Relaxed crystal structures

DyIrSi3 (I4mm), relaxed in r2SCAN:
{"group": "I4mm", "cell": {"a": 4.168, "c": 9.762}, "sites": [["Dy", "2a", 0, 0, 0], ["Ir", "2a", 0, 0, 0.3461], ["Si", "2a", 0, 0, 0.5839], ["Si", "4b", 0, 0.5, 0.2336]]}

ThIr2BeSi (I4mm), relaxed in r2SCAN:
{"group": "I4mm", "cell": {"a": 4.106, "c": 9.789}, "sites": [["Th", "2a", 0, 0, 0], ["Be", "2a", 0, 0, 0.3703], ["Si", "2a", 0, 0, 0.6324], ["Ir", "4b", 0, 0.5, 0.2572]]}

LuIr2BeSi (I4mm), relaxed in r2SCAN:
{"group": "I4mm", "cell": {"a": 4.051, "c": 9.28}, "sites": [["Lu", "2a", 0, 0, 0], ["Be", "2a", 0, 0, 0.3712], ["Si", "2a", 0, 0, 0.6252], ["Ir", "4b", 0, 0.5, 0.2546]]}

PaIr2BeSi (I4mm), relaxed in r2SCAN:
{"group": "I4mm", "cell": {"a": 4.052, "c": 9.522}, "sites": [["Pa", "2a", 0, 0, 0], ["Be", "2a", 0, 0, 0.3799], ["Si", "2a", 0, 0, 0.6269], ["Ir", "4b", 0, 0.5, 0.2611]]}

PaIr2BeB (I4mm), relaxed in r2SCAN:
{"group": "I4mm", "cell": {"a": 3.945, "c": 9.049}, "sites": [["Pa", "2a", 0, 0, 0], ["Be", "2a", 0, 0, 0.3802], ["B", "2a", 0, 0, 0.6276], ["Ir", "4b", 0, 0.5, 0.2416]]}

ThIr2BeB (I4mm), relaxed in r2SCAN:
{"group": "I4mm", "cell": {"a": 4, "c": 9.497}, "sites": [["Th", "2a", 0, 0, 0], ["Be", "2a", 0, 0, 0.3597], ["B", "2a", 0, 0, 0.6475], ["Ir", "4b", 0, 0.5, 0.2418]]}

LuIr2BeB (I4mm), relaxed in r2SCAN:
{"group": "I4mm", "cell": {"a": 3.968, "c": 8.779}, "sites": [["Lu", "2a", 0, 0, 0], ["Be", "2a", 0, 0, 0.3831], ["B", "2a", 0, 0, 0.6561], ["Ir", "4b", 0, 0.5, 0.2514]]}

ScIr2BeB (I4mm), relaxed in r2SCAN:
{"group": "I4mm", "cell": {"a": 3.945, "c": 8.408}, "sites": [["Sc", "2a", 0, 0, 0], ["Be", "2a", 0, 0, 0.395], ["B", "2a", 0, 0, 0.657], ["Ir", "4b", 0, 0.5, 0.2537]]}

LuIr2BeB (P4/nmm), relaxed in r2SCAN:
{"group": "P4/nmm", "origin": 2, "cell": {"a": 3.889, "c": 9.002}, "sites": [["Lu", "2c", 0.25, 0.25, 0.7478], ["Ir", "2a", 0.75, 0.25, 0], ["Be", "2b", 0.75, 0.25, 0.5], ["B", "2c", 0.25, 0.25, 0.1146], ["Ir", "2c", 0.25, 0.25, 0.359]]}

LuIr2BeB (Cmcm), relaxed in r2SCAN:
{"group": "Cmcm", "cell": {"a": 5.601, "b": 8.828, "c": 5.603}, "sites": [["Lu", "4c", 0, 0.2555, 0.25], ["Be", "4c", 0, 0.6258, 0.25], ["B", "4c", 0, 0.8985, 0.25], ["Ir", "8e", 0.2446, 0, 0]]}

LuIr2BeB (P4/mmm), relaxed in r2SCAN:
{"group": "P4/mmm", "cell": {"a": 3.964, "c": 9.078}, "sites": [["Lu", "1a", 0, 0, 0], ["Lu", "1d", 0.5, 0.5, 0.5], ["Ir", "4i", 0, 0.5, 0.2442], ["B", "2h", 0.5, 0.5, 0.164], ["Be", "2g", 0, 0, 0.3666]]}
